Relaxed structures: Im-3m Nb(110) on Pnma LaLuO3(100)

6 cells of Nb(110) on 1 of LaLuO3(100), with [1-1-1] along [001]; the film is strained by +2.8% and +1.3% in the plane and −3.1% along its normal. The learned potential PET-MAD placed the film on the substrate, for up to three pairs of terminations. DFT then relaxed up to 6 Å on each side of the interface, with the rest of the substrate held and the rest of the film rigid, and the same atoms of each slab alone.

The strained slab of Im-3m Nb(110) alone (Nb30), relaxed in r2SCAN+rVV10:
30
Lattice="5.7778 0 0 0 8.2952 0 0 0 22.4" pbc="T T F"
Nb 0.103 0.699 6.785
Nb 2.992 0.695 6.785
Nb 1.065 3.461 6.785
Nb 3.955 3.463 6.787
Nb 2.03 6.227 6.784
Nb 4.916 6.227 6.786
Nb 2.028 2.079 8.953
Nb 4.918 2.079 8.953
Nb 0.102 4.844 8.953
Nb 2.991 4.844 8.953
Nb 1.066 7.609 8.952
Nb 3.954 7.609 8.953
Nb 0.102 0.696 11.201
Nb 2.991 0.696 11.201
Nb 1.065 3.461 11.201
Nb 3.954 3.461 11.201
Nb 2.028 6.226 11.201
Nb 4.917 6.226 11.201
Nb 2.03 2.079 13.489
Nb 4.919 2.079 13.489
Nb 0.104 4.844 13.489
Nb 2.993 4.844 13.489
Nb 1.067 7.609 13.489
Nb 3.956 7.609 13.489
Nb 0.107 0.696 15.654
Nb 2.996 0.696 15.654
Nb 1.07 3.462 15.654
Nb 3.959 3.462 15.654
Nb 2.033 6.227 15.654
Nb 4.922 6.227 15.654
